Relaxed structures from a DFT study of the reaction BH3(g) → BH2* + H* (dissociative adsorption) at the two atoms of one dimer (bare Si and bare Si) on clean Si(001)-2×1, strained by +1.5% in its plane

They can include metastable forms and reference structures, such as a clean host or a free molecule. Learned potentials proposed many of the starting structures, and made any amorphous part.

A slab (BH35Si112), relaxed in r2SCAN+rVV10 with the first 64 atoms held:
148
Lattice="15.6054 0 0 0 15.6054 0 0 0 25" pbc="T T F"
H 1.951 0.807 6
H 5.852 0.807 6
H 9.753 0.807 6
H 13.655 0.807 6
H 1.951 3.094 6
H 5.852 3.094 6
H 9.753 3.094 6
H 13.655 3.094 6
H 1.951 4.708 6
H 5.852 4.708 6
H 9.753 4.708 6
H 13.655 4.708 6
H 1.951 6.996 6
H 5.852 6.996 6
H 9.753 6.996 6
H 13.655 6.996 6
H 1.951 8.61 6
H 5.852 8.61 6
H 9.753 8.61 6
H 13.655 8.61 6
H 1.951 10.897 6
H 5.852 10.897 6
H 9.753 10.897 6
H 13.655 10.897 6
H 1.951 12.511 6
H 5.852 12.511 6
H 9.753 12.511 6
H 13.655 12.511 6
H 1.951 14.798 6
H 5.852 14.798 6
H 9.753 14.798 6
H 13.655 14.798 6
Si 1.951 1.951 6.955
Si 5.852 1.951 6.955
Si 9.753 1.951 6.955
Si 13.655 1.951 6.955
Si 1.951 5.852 6.955
Si 5.852 5.852 6.955
Si 9.753 5.852 6.955
Si 13.655 5.852 6.955
Si 1.951 9.753 6.955
Si 5.852 9.753 6.955
Si 9.753 9.753 6.955
Si 13.655 9.753 6.955
Si 1.951 13.655 6.955
Si 5.852 13.655 6.955
Si 9.753 13.655 6.955
Si 13.655 13.655 6.955
Si 0 1.951 8.3
Si 3.901 1.951 8.3
Si 7.803 1.951 8.3
Si 11.704 1.951 8.3
Si 0 5.852 8.3
Si 3.901 5.852 8.3
Si 7.803 5.852 8.3
Si 11.704 5.852 8.3
Si 0 9.753 8.3
Si 3.901 9.753 8.3
Si 7.803 9.753 8.3
Si 11.704 9.753 8.3
Si 0 13.655 8.3
Si 3.901 13.655 8.3
Si 7.803 13.655 8.3
Si 11.704 13.655 8.3
Si 3.964 0 9.637
Si 7.789 0 9.645
Si 11.768 0 9.64
Si 15.589 0 9.647
Si 3.92 3.901 9.645
Si 7.744 3.9 9.641
Si 11.721 3.898 9.64
Si 15.547 3.899 9.636
Si 3.965 7.803 9.64
Si 7.781 7.803 9.644
Si 11.75 7.803 9.645
Si 15.588 7.803 9.647
Si 3.92 11.704 9.644
Si 7.744 11.705 9.641
Si 11.722 11.708 9.64
Si 15.546 11.706 9.636
Si 1.985 0 10.88
Si 9.789 0 10.881
Si 1.919 3.9 10.878
Si 9.728 3.893 10.88
Si 1.984 7.803 10.881
Si 9.769 7.803 10.896
Si 1.919 11.705 10.878
Si 9.728 11.713 10.88
Si 5.877 0 11.086
Si 13.68 0 11.094
Si 5.827 3.904 11.092
Si 13.631 3.891 11.079
Si 5.876 7.803 11.095
Si 13.672 7.803 11.086
Si 5.827 11.702 11.092
Si 13.631 11.714 11.079
Si 9.752 1.946 12.192
Si 1.948 1.951 12.187
Si 1.952 5.85 12.187
Si 9.711 5.837 12.181
Si 1.952 9.755 12.187
Si 9.711 9.769 12.181
Si 1.948 13.654 12.186
Si 9.752 13.66 12.191
Si 5.845 1.948 12.483
Si 13.652 1.951 12.494
Si 5.861 5.849 12.495
Si 13.673 5.841 12.47
Si 5.862 9.756 12.495
Si 13.672 9.765 12.47
Si 5.846 13.657 12.483
Si 13.652 13.655 12.495
Si 3.78 1.848 13.716
Si 11.583 1.828 13.73
Si 7.91 2.042 13.713
Si 0.118 2.056 13.718
Si 0.123 5.741 13.717
Si 7.932 5.788 13.722
Si 11.588 5.83 13.665
Si 3.787 5.955 13.713
Si 3.787 9.651 13.713
Si 7.932 9.818 13.723
Si 11.588 9.776 13.666
Si 0.123 9.864 13.717
Si 0.118 13.549 13.717
Si 7.911 13.562 13.713
Si 3.78 13.759 13.716
Si 11.582 13.776 13.729
Si 0.998 0 14.441
Si 8.801 -0.001 14.443
Si 10.636 3.841 14.448
Si 2.901 3.904 14.442
Si 0.996 7.802 14.438
Si 2.902 11.703 14.441
Si 10.634 11.765 14.448
Si 10.752 7.803 14.638
Si 8.427 7.803 14.867
Si 3.225 0.001 15.135
Si 0.671 3.899 15.145
Si 8.425 3.902 15.113
Si 3.223 7.803 15.128
Si 0.672 11.707 15.143
Si 8.423 11.704 15.116
Si 11.029 0 15.158
H 10.965 7.803 16.231
B 9.58 7.803 16.561
H 9.592 6.764 17.156
H 9.591 8.843 17.155
